Relaxed surfaces of SmFe4Co (P-6m2)

Miller indices refer to the conventional cell with roughly a = 5.0 Å, c = 4.0 Å. A slab's termination, or an adsorbate's site, needn't be the most stable one. Unless it was free, the lattice is the bulk crystal's, which may come from another functional.

A (11-20) slab (4 Co, 16 Fe and 4 Sm atoms, net moment 47.4 μB), relaxed in r2SCAN:
24
Lattice="3.9438 0 0 0 8.8896 0 0 0 25.7259" pbc="T T F"
Fe 1.972 6.61 7.869
Sm 0 0.018 8.964
Fe 1.972 4.427 9.057
Fe 0 5.902 9.077
Co 0 3.035 9.262
Fe 1.972 2.222 10.345
Fe 1.972 6.696 10.283
Co 0 7.428 11.548
Fe 0 1.455 11.579
Sm 0 4.435 11.615
Fe 1.972 8.888 11.554
Fe 1.972 6.669 12.831
Fe 1.972 2.224 12.895
Fe 0 5.9 14.147
Sm 0 8.88 14.111
Co 0 2.983 14.177
Fe 1.972 4.443 14.172
Fe 1.972 2.251 15.443
Fe 1.972 6.667 15.381
Co 0 7.479 16.464
Fe 0 1.457 16.649
Fe 1.972 8.871 16.669
Sm 0 4.462 16.762
Fe 1.972 2.165 17.856

A (11-20) slab with O added as an adsorbate (8 Co, 32 Fe, 1 O and 8 Sm atoms, net moment 95.5 μB), relaxed in r2SCAN with the first 26 atoms held:
49
Lattice="7.8876 0 0 0 8.8896 0 0 0 25.7259" pbc="T T F"
Fe 1.972 6.61 6.619
Fe 5.916 6.61 6.619
Sm 0 0.018 7.714
Sm 3.944 0.018 7.714
Fe 1.972 4.427 7.807
Fe 5.916 4.427 7.807
Fe 0 5.902 7.827
Fe 3.944 5.902 7.827
Co 0 3.035 8.012
Co 3.944 3.035 8.012
Fe 1.972 6.696 9.033
Fe 5.916 6.696 9.033
Fe 1.972 2.222 9.095
Fe 5.916 2.222 9.095
Fe 0 1.455 10.329
Fe 3.944 1.455 10.329
Co 0 7.428 10.298
Co 3.944 7.428 10.298
Fe 1.972 8.888 10.304
Fe 5.916 8.888 10.304
Sm 0 4.435 10.365
Sm 3.944 4.435 10.365
Fe 1.972 2.224 11.645
Fe 5.916 2.224 11.645
Fe 1.972 6.669 11.581
Fe 5.916 6.669 11.581
Co 3.945 2.993 12.944
Co 7.887 2.992 12.941
Fe 1.972 4.443 12.941
Fe 5.916 4.454 12.926
Fe 0 5.899 12.918
Fe 3.943 5.898 12.92
Sm 0.007 8.883 12.851
Sm 3.937 8.882 12.852
Fe 1.971 2.199 14.145
Fe 1.972 6.686 14.112
Fe 5.916 6.702 14.122
Fe 5.916 2.289 14.212
Co 3.945 7.487 15.195
Co 7.886 7.487 15.195
Fe 0.001 1.439 15.377
Fe 3.942 1.441 15.376
Fe 1.972 8.861 15.381
Fe 5.915 8.881 15.441
Sm 0.126 4.495 15.683
Sm 3.814 4.497 15.69
Fe 1.971 2.18 16.605
Fe 5.915 2.187 16.591
O 1.968 4.023 16.844

A (11-20) slab (8 Co, 32 Fe and 8 Sm atoms, net moment 94.9 μB), relaxed in r2SCAN with the first 26 atoms held:
48
Lattice="7.8876 0 0 0 8.8896 0 0 0 25.7259" pbc="T T F"
Fe 1.972 6.61 6.619
Fe 5.916 6.61 6.619
Sm 0 0.018 7.714
Sm 3.944 0.018 7.714
Fe 1.972 4.427 7.807
Fe 5.916 4.427 7.807
Fe 0 5.902 7.827
Fe 3.944 5.902 7.827
Co 0 3.035 8.012
Co 3.944 3.035 8.012
Fe 1.972 6.696 9.033
Fe 5.916 6.696 9.033
Fe 1.972 2.222 9.095
Fe 5.916 2.222 9.095
Fe 0 1.455 10.329
Fe 3.944 1.455 10.329
Co 0 7.428 10.298
Co 3.944 7.428 10.298
Fe 1.972 8.888 10.304
Fe 5.916 8.888 10.304
Sm 0 4.435 10.365
Sm 3.944 4.435 10.365
Fe 1.972 2.224 11.645
Fe 5.916 2.224 11.645
Fe 1.972 6.669 11.581
Fe 5.916 6.669 11.581
Co 0 2.982 12.927
Co 3.944 2.982 12.927
Fe 1.972 4.443 12.922
Fe 5.916 4.442 12.922
Fe 0 5.9 12.898
Fe 3.944 5.9 12.898
Sm 0 8.88 12.862
Sm 3.944 8.88 12.862
Fe 1.972 6.665 14.132
Fe 5.916 6.667 14.132
Fe 1.972 2.251 14.194
Fe 5.916 2.252 14.195
Co 0 7.479 15.214
Co 3.943 7.478 15.213
Fe 0 1.456 15.4
Fe 3.944 1.457 15.4
Fe 1.972 8.873 15.418
Fe 5.915 8.872 15.42
Sm 0 4.461 15.511
Sm 3.943 4.461 15.512
Fe 1.972 2.164 16.609
Fe 5.916 2.164 16.61
